Relaxed surfaces of SiCo2Al2Au4 (I4/mmm)

Miller indices refer to the conventional cell with roughly a = 2.9 Å, c = 30.7 Å. A slab's termination, or an adsorbate's site, needn't be the most stable one. Unless it was free, the lattice is the bulk crystal's, which may come from another functional.

A (001) slab (2 Al, 4 Au, 2 Co and 1 Si atoms, net moment 1 μB), relaxed in RPBE with the first 5 atoms held:
9
Lattice="2.8581 0 0 0 2.8581 0 0 0 28.3693" pbc="T T F"
Au 0 0 5.928
Al 1.429 1.429 7.791
Co 0 0 9.331
Si 1.429 1.429 10.659
Co 0 0 11.985
Al 1.429 1.429 13.543
Au 0 0 15.457
Au 1.429 1.429 17.772
Au 0 0 19.98

A (001) slab with CO2H added as an adsorbate (10 Al, 20 Au, 1 C, 10 Co, 1 H, 2 O and 5 Si atoms, net moment 4.9 μB), relaxed in RPBE with the first 25 atoms held:
49
Lattice="2.8581 5.7163 0 -5.7163 2.8581 0 0 0 28.3693" pbc="T T F"
Au 0 0 5.928
Au -2.858 2.858 5.928
Au 0 2.858 5.928
Au -2.858 5.716 5.928
Au 0 5.716 5.928
Al -1.429 1.429 7.791
Al -4.287 4.287 7.791
Al -1.429 4.287 7.791
Al 1.429 4.287 7.791
Al -1.429 7.145 7.791
Co 0 0 9.331
Co -2.858 2.858 9.331
Co 0 2.858 9.331
Co -2.858 5.716 9.331
Co 0 5.716 9.331
Si -1.429 1.429 10.659
Si -4.287 4.287 10.659
Si -1.429 4.287 10.659
Si 1.429 4.287 10.659
Si -1.429 7.145 10.659
Co 0 0 11.985
Co -2.858 2.858 11.985
Co 0 2.858 11.985
Co -2.858 5.716 11.985
Co 0 5.716 11.985
Al -1.43 4.287 13.541
Al -1.425 1.423 13.552
Al -4.295 4.283 13.554
Al 1.436 4.29 13.552
Al -1.434 7.154 13.553
Au -2.856 2.857 15.447
Au 0 2.862 15.448
Au -2.862 5.714 15.443
Au -0.004 5.716 15.436
Au -0.002 0.002 15.504
Au -1.436 4.287 17.74
Au -1.42 1.409 17.798
Au -4.311 4.28 17.8
Au 1.443 4.3 17.801
Au -1.445 7.165 17.782
Au -0.047 5.728 19.936
Au -2.832 2.855 19.952
Au 0.003 2.884 19.959
Au -2.88 5.694 19.969
Au -5.71 2.855 20.291
H -4.076 2.064 22.397
C 2.754 5.698 22.404
O 1.78 6.115 22.97
O -1.892 8.055 23.052

A (001) slab (10 Al, 20 Au, 10 Co and 5 Si atoms, net moment 4.8 μB), relaxed in RPBE with the first 25 atoms held:
45
Lattice="2.8581 5.7163 0 -5.7163 2.8581 0 0 0 28.3693" pbc="T T F"
Au 0 0 5.928
Au -2.858 2.858 5.928
Au 0 2.858 5.928
Au -2.858 5.716 5.928
Au 0 5.716 5.928
Al -1.429 1.429 7.791
Al -4.287 4.287 7.791
Al -1.429 4.287 7.791
Al 1.429 4.287 7.791
Al -1.429 7.145 7.791
Co 0 0 9.331
Co -2.858 2.858 9.331
Co 0 2.858 9.331
Co -2.858 5.716 9.331
Co 0 5.716 9.331
Si -1.429 1.429 10.659
Si -4.287 4.287 10.659
Si -1.429 4.287 10.659
Si 1.429 4.287 10.659
Si -1.429 7.145 10.659
Co 0 0 11.985
Co -2.858 2.858 11.985
Co 0 2.858 11.985
Co -2.858 5.716 11.985
Co 0 5.716 11.985
Al -1.429 1.428 13.553
Al -4.288 4.287 13.553
Al -1.429 4.287 13.552
Al 1.43 4.288 13.553
Al -1.43 7.146 13.553
Au -0.001 0 15.474
Au -2.86 2.859 15.461
Au -0.001 2.857 15.461
Au -2.859 5.718 15.461
Au 0 5.716 15.46
Au -1.433 1.431 17.783
Au -4.292 4.289 17.784
Au -1.434 4.289 17.782
Au 1.424 4.29 17.783
Au -1.434 7.147 17.784
Au -0.006 0.003 20.004
Au -2.865 2.86 19.994
Au -0.006 2.86 19.994
Au -2.865 5.719 19.994
Au -0.006 5.719 19.994

A (001) slab with CO2H added as an adsorbate (10 Al, 20 Au, 1 C, 10 Co, 1 H, 2 O and 5 Si atoms, net moment 4.5 μB), relaxed in RPBE with the first 20 atoms held:
49
Lattice="2.8581 5.7163 0 -5.7163 2.8581 0 0 0 28.3693" pbc="T T F"
Au 0 0 5.889
Au -2.858 2.858 5.889
Au 0 2.858 5.889
Au -2.858 5.716 5.889
Au 0 5.716 5.889
Au -1.429 1.429 8.098
Au -4.287 4.287 8.098
Au -1.429 4.287 8.098
Au 1.429 4.287 8.098
Au -1.429 7.145 8.098
Au 0 0 10.412
Au -2.858 2.858 10.412
Au 0 2.858 10.412
Au -2.858 5.716 10.412
Au 0 5.716 10.412
Al -1.429 1.429 12.329
Al -4.287 4.287 12.329
Al -1.429 4.287 12.329
Al 1.429 4.287 12.329
Al -1.429 7.145 12.329
Co 0 0 13.904
Co -2.861 2.855 13.907
Co -0.003 2.858 13.881
Co -2.855 5.715 13.881
Co 0.003 5.719 13.907
Si -1.431 1.428 15.223
Si -4.288 4.283 15.213
Si -1.429 4.286 15.216
Si 1.429 4.289 15.214
Si -1.427 7.145 15.223
Co 0.009 2.855 16.514
Co -2.868 5.715 16.516
Co -2.859 8.572 16.548
Co -2.85 2.863 16.556
Co -0.009 5.708 16.556
Al -1.403 1.456 18.106
Al -4.28 4.325 18.123
Al -1.426 4.287 18.142
Al 1.42 4.25 18.127
Al -1.458 7.117 18.11
Au -0.001 0.01 19.901
Au -2.874 2.859 19.917
Au 0.016 5.732 19.926
Au -0.015 2.879 20.111
Au -2.844 5.719 20.112
O 0.281 2.763 22.448
O -3.14 5.755 22.45
C -4.288 5.68 22.984
H -4.288 5.664 24.098

A (001) slab (10 Al, 20 Au, 10 Co and 5 Si atoms, net moment 4.8 μB), relaxed in RPBE with the first 20 atoms held:
45
Lattice="2.8581 5.7163 0 -5.7163 2.8581 0 0 0 28.3693" pbc="T T F"
Au 0 0 5.889
Au -2.858 2.858 5.889
Au 0 2.858 5.889
Au -2.858 5.716 5.889
Au 0 5.716 5.889
Au -1.429 1.429 8.098
Au -4.287 4.287 8.098
Au -1.429 4.287 8.098
Au 1.429 4.287 8.098
Au -1.429 7.145 8.098
Au 0 0 10.412
Au -2.858 2.858 10.412
Au 0 2.858 10.412
Au -2.858 5.716 10.412
Au 0 5.716 10.412
Al -1.429 1.429 12.329
Al -4.287 4.287 12.329
Al -1.429 4.287 12.329
Al 1.429 4.287 12.329
Al -1.429 7.145 12.329
Co 0 0 13.901
Co -2.857 2.858 13.904
Co 0 2.858 13.903
Co -2.86 5.716 13.904
Co -0.001 5.717 13.901
Si -1.428 1.429 15.211
Si -4.287 4.287 15.211
Si -1.43 4.288 15.211
Si 1.428 4.288 15.211
Si -1.429 7.145 15.211
Co 0 0.001 16.546
Co -2.859 2.858 16.549
Co 0 2.858 16.548
Co -2.858 5.716 16.549
Co 0 5.716 16.546
Al -1.429 1.427 18.084
Al -4.288 4.286 18.085
Al -1.429 4.289 18.085
Al 1.428 4.289 18.084
Al -1.43 7.145 18.084
Au -2.861 2.857 19.945
Au -0.001 2.859 19.943
Au -2.856 5.718 19.945
Au -0.003 0.001 19.961
Au 0.001 5.716 19.961
